Relaxed point defects in CdBe2S3 (Cmc21)

Each is one defect in a periodic cell, named by the atoms that it adds and removes. Nearby atoms may have rearranged, and its site needn't be the most stable one. Unless it was free, the lattice is the bulk crystal's, which may come from another functional.

P in place of one S atom (Be24Cd12PS35, charge +1), relaxed in r2SCAN+rVV10:
72
Lattice="-10.9739 0 0 -5.487 -9.512 0 0 0 11.8596" pbc="T T T"
Be -9.073 -8.5 0.007
Be -7.375 -5.351 0.027
Be -9.068 -2.201 0.025
Be -1.885 -2.151 0.01
Cd -5.483 -2.048 0.006
S -13.094 -8.645 2.06
S -7.566 -5.441 2.148
S -3.346 -5.41 2.071
S -8.84 -2.314 2.136
S -2.092 -2.213 2.122
S -8.867 -8.578 2.151
S -5.463 -8.143 2.519
S -10.986 -4.951 2.505
S -5.474 -1.798 2.534
Cd -11.004 -7.467 2.803
Be -14.518 -7.337 2.862
Cd -5.447 -4.311 2.94
Cd -10.927 -1.143 2.931
Be -7.347 -7.359 2.977
Be -9.07 -4.22 2.983
Be -12.885 -4.138 2.953
Be -7.389 -1.037 2.951
Be -3.582 -0.98 2.958
P -14.116 -7.106 4.966
S -7.46 -7.272 5.124
S -8.894 -4.197 5.11
S -13.169 -3.948 5.063
S -7.634 -1.033 5.089
S -3.421 -0.862 5.097
S -11.969 -7.363 5.249
S -5.489 -4.53 5.476
S -10.956 -1.397 5.465
Cd -5.206 -8.421 5.929
Be -9.089 -2.273 5.947
Be -7.354 -5.351 5.997
Be -3.584 -5.239 5.965
Cd -11.078 -5.02 5.955
Be -1.911 -2.107 5.955
Cd -5.493 -2.044 5.956
Be -13.152 -8.797 6.108
Be -8.543 -8.666 6.066
S -13.115 -8.664 8.142
S -8.86 -8.598 8.062
S -7.57 -5.431 8.088
S -3.348 -5.435 8.061
S -8.855 -2.319 8.061
S -2.088 -2.234 8.064
S -5.487 -8.142 8.433
S -10.976 -4.989 8.45
S -5.481 -1.801 8.452
Cd -11.003 -7.478 8.835
Be -14.58 -7.34 8.937
Be -7.371 -7.341 8.93
Cd -5.453 -4.305 8.894
Be -12.873 -4.169 8.915
Be -9.066 -4.207 8.937
Cd -10.932 -1.142 8.898
Be -3.582 -1.02 8.933
Be -7.395 -1.083 8.952
S -14.349 -7.258 11.022
S -7.588 -7.261 11.036
S -13.089 -4.055 11.011
S -8.877 -4.124 11.043
S -7.602 -0.95 11.035
S -3.38 -0.914 11.036
S -10.964 -7.719 11.357
S -5.484 -4.547 11.404
S -10.951 -1.382 11.412
Be -12.865 -8.538 11.828
Cd -5.477 -8.391 11.843
Be -3.579 -5.315 11.843
Cd -11.007 -5.22 11.833

P in place of one S atom (Be24Cd12PS35, charge +3), loosely relaxed in r2SCAN+rVV10:
72
Lattice="-10.9739 0 0 -5.487 -9.512 0 0 0 11.8596" pbc="T T T"
Be -9.063 -8.502 0.012
Be -7.38 -5.305 0.023
Cd -10.959 -5.172 0.015
Be -9.028 -2.149 0.029
Be -1.89 -2.128 0.026
Cd -5.483 -1.998 0.01
S -3.294 -5.309 2.005
S -13.021 -8.562 2.092
S -8.811 -8.62 2.121
S -7.575 -5.414 2.146
S -8.813 -2.241 2.144
S -2.081 -2.209 2.143
Be -14.395 -7.192 2.644
S -10.923 -4.927 2.553
S -5.49 -1.745 2.578
S -5.435 -8.013 2.797
Cd -5.452 -4.219 2.753
Cd -10.903 -7.434 2.89
Be -12.811 -4.129 2.941
Be -7.504 -7.305 3.032
Be -9.016 -4.147 3.002
Cd -10.931 -1.166 2.951
Be -7.397 -0.963 2.968
Be -3.566 -0.995 2.996
P -4.397 -7.276 4.578
S -7.782 -7.345 5.115
S -5.263 -5.353 5.127
S -13.037 -4.133 5.079
S -8.68 -4.083 5.109
S -3.383 -0.977 5.113
S -7.761 -0.801 5.081
S -11.067 -7.714 5.442
S -10.982 -1.529 5.453
Cd -10.851 -5.18 5.921
Cd -5.578 -1.695 5.933
Be -9.183 -8.564 5.982
Be -7.432 -5.524 5.978
Be -9.068 -2.207 6.006
Be -1.892 -2.23 5.984
Be -12.676 -8.69 6.136
Be -3.509 -4.987 6.128
Cd -5.829 -8.679 6.152
S -13.063 -8.585 8.108
S -8.873 -8.618 8.071
S -7.537 -5.436 8.05
S -3.347 -5.408 8.072
S -8.834 -2.269 8.084
S -2.087 -2.242 8.07
S -10.94 -4.953 8.421
S -5.492 -1.828 8.399
S -5.496 -8.172 8.546
Cd -10.934 -7.427 8.927
Be -14.572 -7.342 8.912
Be -7.407 -7.345 8.94
Cd -5.481 -4.301 8.915
Be -9.043 -4.179 8.924
Be -12.81 -4.143 8.919
Be -7.381 -1.027 8.942
Be -3.582 -1.013 8.925
Cd -10.941 -1.214 8.974
S -14.313 -7.212 11.013
S -8.853 -4.068 11.033
S -13.03 -4.021 10.999
S -7.581 -0.884 11.029
S -3.378 -0.907 11.025
S -7.606 -7.215 11.058
S -10.936 -7.677 11.421
S -5.47 -4.505 11.403
S -10.939 -1.327 11.506
Cd -5.467 -8.355 11.607
Be -12.817 -8.483 11.834
Be -3.542 -5.251 11.778

P in place of one S atom (Be24Cd12PS35, charge +2, atomic moments summing to 0.6 μB), relaxed in r2SCAN+rVV10:
72
Lattice="-10.9739 0 0 -5.487 -9.512 0 0 0 11.8596" pbc="T T T"
Be -12.847 -8.509 0.007
Be -9.058 -2.142 0.012
S -8.585 -8.737 2.067
S -13.038 -8.587 2.143
S -3.438 -5.477 2.133
S -7.637 -5.251 2.122
S -2.166 -2.374 2.101
S -8.867 -2.184 2.137
P -6.459 -8.463 2.285
S -10.979 -4.951 2.492
S -5.49 -1.737 2.479
Cd -10.88 -7.422 2.943
Be -12.895 -4.235 2.997
Cd -5.476 -4.226 2.988
Be -9.118 -4.07 3.006
Cd -11.03 -1.296 2.959
Be -3.571 -1.141 3.022
Be -7.378 -0.993 3.034
Be -14.103 -7.192 3.112
Be -7.519 -6.934 3.173
S -14.37 -7.276 5.107
S -13.085 -4.097 5.096
S -8.889 -4.061 5.108
S -7.591 -0.901 5.117
S -3.362 -0.926 5.093
S -7.624 -7.177 5.177
S -10.952 -7.723 5.434
S -5.477 -4.528 5.481
S -10.964 -1.365 5.465
Cd -5.53 -8.397 5.912
Cd -10.975 -5.213 5.948
Be -1.892 -2.183 5.948
Cd -5.485 -2.03 5.946
Be -12.849 -8.521 5.964
Be -9.086 -8.518 5.958
Be -3.59 -5.319 5.961
Be -7.386 -5.248 6
Be -9.06 -2.149 5.961
S -2.099 -2.27 8.046
S -13.039 -8.576 8.069
S -8.841 -8.608 8.055
S -7.574 -5.388 8.084
S -3.362 -5.446 8.057
S -8.838 -2.249 8.061
S -5.48 -8.14 8.433
S -10.964 -4.97 8.458
S -5.482 -1.787 8.453
Cd -10.961 -1.158 8.832
Cd -10.933 -7.468 8.91
Be -14.542 -7.348 8.896
Be -7.378 -7.324 8.87
Cd -5.448 -4.286 8.89
Be -12.869 -4.193 8.898
Be -9.069 -4.152 8.914
Be -7.375 -0.992 8.912
Be -3.574 -1.017 8.886
S -14.349 -7.279 11.037
S -7.61 -7.204 11.004
S -13.109 -4.107 11.009
S -8.86 -4.062 11.025
S -7.599 -0.888 11.03
S -3.363 -0.94 11
S -5.476 -4.55 11.417
S -10.972 -1.434 11.372
S -10.93 -7.714 11.479
Cd -5.496 -8.452 11.581
Be -9.038 -8.529 11.746
Cd -10.972 -5.177 11.808
Be -1.909 -2.214 11.85
Cd -5.495 -2.044 11.802
Be -3.594 -5.357 11.854
Be -7.383 -5.288 11.857

P in place of one S atom (Be48Cd24PS71, charge -1), relaxed in r2SCAN+rVV10:
144
Lattice="10.9739 6.3413 5.9298 -10.9739 6.3413 5.9298 0 -12.6826 5.9298" pbc="T T T"
S -0.002 -4.983 2.499
P -0.001 1.413 2.562
Cd -0.004 -1.025 2.926
Be -1.91 2.168 2.982
Be 1.908 2.167 2.983
S -2.116 -4.093 5.095
S 2.116 -4.093 5.094
S -3.367 -0.914 5.091
S 3.365 -0.913 5.092
S -2.164 2.273 5.118
S 2.163 2.273 5.118
S -7.605 5.423 5.09
S -3.383 5.436 5.092
S 3.382 5.436 5.093
S 7.604 5.424 5.09
S 0 -7.722 5.471
S 0.001 -1.414 5.488
S -5.503 1.797 5.471
S 5.503 1.796 5.47
S 0 4.952 5.453
Cd 0 1.121 5.753
Be -1.91 -8.525 5.942
Be 1.908 -8.527 5.94
Be -3.592 -5.34 5.936
Be 3.591 -5.339 5.937
Cd 0.002 -5.215 5.911
Be -1.894 -2.175 5.948
Be 1.893 -2.176 5.948
Cd -5.477 -2.04 5.888
Cd 5.478 -2.039 5.888
Be -7.397 1.002 5.941
Be 7.395 1.002 5.941
Be -9.092 4.175 5.946
Be -1.913 4.173 5.946
Be 1.911 4.172 5.946
Be 9.09 4.176 5.948
Cd -5.491 4.302 5.9
Cd 5.493 4.301 5.9
Cd 0.002 -11.541 6.045
Be -3.6 1.005 5.951
Be 3.598 1.007 5.952
S -2.16 -8.583 8.051
S 2.155 -8.584 8.052
S -3.388 -5.419 8.055
S 3.386 -5.419 8.055
S -2.12 -2.268 8.065
S 2.118 -2.269 8.066
S -7.608 0.905 8.055
S -3.382 0.901 8.065
S 3.378 0.903 8.065
S 7.605 0.905 8.057
S -8.873 4.071 8.058
S -2.115 4.085 8.062
S 2.113 4.085 8.063
S 8.87 4.071 8.058
S -7.569 7.255 8.054
S -3.371 7.253 8.058
S 3.368 7.253 8.058
S 7.567 7.256 8.054
S -5.504 -8.141 8.43
S 5.501 -8.14 8.43
S -0.002 -5.005 8.437
S -5.495 -1.803 8.417
S 5.49 -1.804 8.417
S -0.003 1.375 8.35
S -5.488 4.535 8.428
S 5.484 4.535 8.427
S -0.002 7.707 8.413
Cd -0.004 -7.549 8.846
Cd -0.004 -1.11 8.813
Be -3.604 -7.336 8.901
Be 3.601 -7.337 8.9
Cd -5.505 -4.301 8.865
Cd 5.499 -4.3 8.865
Be -1.896 -4.187 8.905
Be 1.893 -4.189 8.906
Be -7.393 -1.01 8.9
Be -3.593 -1.017 8.91
Be 3.591 -1.015 8.908
Be 7.389 -1.011 8.901
Cd -5.498 2.035 8.857
Cd 5.491 2.036 8.857
Be -9.079 2.168 8.906
Be -1.889 2.154 8.884
Be 1.884 2.154 8.886
Be 9.077 2.17 8.905
Cd -0.004 5.211 8.861
Be -7.401 5.332 8.893
Be -3.59 5.333 8.907
Be 3.588 5.334 8.906
Be 7.399 5.333 8.894
Cd -5.482 8.382 8.874
Cd 5.476 8.38 8.874
Be -1.895 8.506 8.901
Be 1.893 8.505 8.903
S -8.861 -4.091 11.002
S -2.108 -4.088 11.023
S 2.108 -4.089 11.022
S 8.861 -4.089 11.004
S -7.598 -0.914 11.015
S -3.38 -0.922 11.022
S 3.38 -0.922 11.023
S 7.596 -0.914 11.013
S -2.109 2.252 11.007
S 2.107 2.252 11.006
S -3.374 5.423 11.023
S 3.372 5.422 11.023
S -2.11 8.594 11.017
S 2.109 8.594 11.017
S -5.484 -4.54 11.386
S 5.485 -4.539 11.386
S 0 -1.372 11.352
S -5.482 1.799 11.384
S 5.483 1.798 11.385
S -0.001 4.975 11.384
S -0.001 11.305 11.365
Cd 0.002 -5.235 11.813
Cd -5.493 -2.044 11.838
Cd 5.497 -2.045 11.838
Cd 0.001 1.12 11.812
Cd 0.001 7.478 11.834
Be -7.396 -5.332 11.868
Be -3.59 -5.335 11.871
Be 3.589 -5.333 11.872
Be 7.394 -5.332 11.867
Be -1.893 -2.167 11.863
Be 1.893 -2.168 11.861
Be -3.584 1.001 11.862
Be 3.583 1.001 11.863
Be -1.896 4.171 11.865
Be 1.894 4.169 11.864
S -2.104 -2.259 13.977
S 2.101 -2.26 13.977
S -3.369 0.909 13.977
S 3.367 0.909 13.977
S -2.111 4.079 13.979
S 2.108 4.079 13.979
S -0.002 1.372 14.337
Cd -0.003 -1.116 14.797
Be -3.576 -1.008 14.835
Be 3.573 -1.009 14.833
Be -1.898 2.161 14.838
Be 1.896 2.161 14.838
Cd -0.004 5.199 14.805

P in place of one S atom (Be48Cd24PS71, atomic moments summing to 0.5 μB), relaxed in r2SCAN+rVV10:
144
Lattice="10.9739 6.3413 5.9298 -10.9739 6.3413 5.9298 0 -12.6826 5.9298" pbc="T T T"
S -0.001 -4.968 2.496
P -0.001 1.446 2.58
Cd -0.001 -1.063 2.852
Be -1.956 2.207 2.972
Be 1.953 2.199 2.985
S -2.114 -4.079 5.091
S 2.113 -4.083 5.092
S -3.373 -0.906 5.089
S 3.379 -0.91 5.094
S -2.129 2.267 5.104
S 2.131 2.264 5.105
S -7.605 5.429 5.1
S -3.38 5.436 5.093
S 3.382 5.435 5.097
S 7.603 5.431 5.097
S 0.003 -1.364 5.415
S -0.002 -7.706 5.47
S -5.492 1.802 5.468
S 5.494 1.803 5.471
S 0.002 4.97 5.46
Cd -0.007 -11.646 5.908
Be -3.59 -5.331 5.94
Be 3.586 -5.336 5.942
Cd 0 -5.203 5.904
Be -1.893 -2.155 5.926
Be 1.896 -2.159 5.928
Cd -5.478 -2.039 5.897
Cd 5.486 -2.045 5.897
Be -7.387 0.999 5.948
Be -3.596 1.005 5.945
Be 7.386 0.998 5.946
Cd 0 1.135 5.884
Be -9.063 4.157 5.945
Be -1.901 4.186 5.945
Be 1.904 4.183 5.947
Be 9.062 4.158 5.943
Cd -5.487 4.306 5.905
Cd 5.492 4.304 5.906
Be -1.902 -8.495 5.952
Be 1.894 -8.502 5.954
Be 3.598 1.005 5.95
S -2.106 -2.25 8.047
S -2.147 -8.564 8.057
S 2.139 -8.566 8.061
S -3.386 -5.411 8.056
S 3.377 -5.414 8.057
S 2.105 -2.253 8.05
S -7.603 0.908 8.061
S -3.374 0.914 8.059
S 3.377 0.915 8.062
S 7.602 0.909 8.061
S -8.854 4.078 8.057
S -2.11 4.087 8.06
S 2.111 4.087 8.062
S 8.854 4.08 8.053
S -7.562 7.261 8.068
S -3.369 7.25 8.054
S 3.365 7.252 8.056
S 7.56 7.267 8.063
S -5.502 -8.129 8.43
S 5.494 -8.134 8.431
S -0.005 -4.978 8.429
S -5.487 -1.795 8.422
S 5.483 -1.795 8.422
S 0.001 1.375 8.415
S -5.484 4.536 8.431
S 5.484 4.539 8.43
S -0.002 7.71 8.421
Cd -0.005 -7.491 8.863
Be -3.61 -7.322 8.908
Be 3.603 -7.324 8.909
Cd -5.501 -4.292 8.865
Cd 5.487 -4.293 8.861
Be -1.9 -4.17 8.9
Be 1.892 -4.173 8.903
Cd -0.002 -1.124 8.862
Be -7.388 -1.008 8.909
Be -3.585 -1.005 8.905
Be 3.583 -1.003 8.905
Be 7.384 -1.007 8.908
Cd -5.492 2.035 8.865
Cd 5.49 2.039 8.868
Be -9.076 2.166 8.908
Be -1.898 2.166 8.903
Be 1.9 2.167 8.908
Be 9.075 2.169 8.906
Cd -0.003 5.213 8.873
Be -7.382 5.338 8.905
Be -3.587 5.333 8.91
Be 3.587 5.336 8.911
Be 7.385 5.341 8.903
Cd -5.465 8.39 8.877
Cd 5.457 8.393 8.874
Be -1.899 8.501 8.904
Be 1.895 8.502 8.906
S -2.115 -4.081 11.018
S 2.109 -4.082 11.019
S -7.603 -0.917 11.024
S -3.374 -0.914 11.021
S 3.372 -0.911 11.023
S 7.598 -0.912 11.021
S -2.11 2.256 11.022
S 2.108 2.257 11.026
S -3.373 5.422 11.027
S 3.375 5.423 11.029
S -2.118 8.587 11.019
S 2.117 8.587 11.02
S -8.89 -4.096 11.061
S 8.878 -4.091 11.055
S -5.493 -4.534 11.388
S 5.486 -4.532 11.385
S -0.001 -1.368 11.39
S -5.484 1.796 11.391
S 5.482 1.8 11.394
S 0.001 4.971 11.398
S 0 11.255 11.362
Cd -0.001 -5.211 11.823
Cd -5.485 -2.036 11.837
Cd 5.487 -2.034 11.836
Cd 0 1.132 11.835
Cd 0.002 7.474 11.83
Be -7.384 -5.336 11.887
Be -3.593 -5.331 11.869
Be 3.588 -5.33 11.871
Be 7.374 -5.334 11.881
Be -1.902 -2.165 11.869
Be 1.899 -2.166 11.869
Be -3.585 1.004 11.873
Be 3.581 1.007 11.877
Be -1.897 4.173 11.878
Be 1.898 4.172 11.88
S -2.12 -2.263 13.984
S 2.113 -2.262 13.986
S -3.371 0.915 13.994
S 3.361 0.917 13.998
S -2.112 4.079 13.999
S 2.107 4.077 14.002
S -0.006 1.364 14.37
Cd -0.007 -1.143 14.767
Be -3.585 -1.003 14.841
Be 3.577 -1.001 14.842
Cd -0.005 5.216 14.803
Be -1.898 2.162 14.854
Be 1.887 2.16 14.86
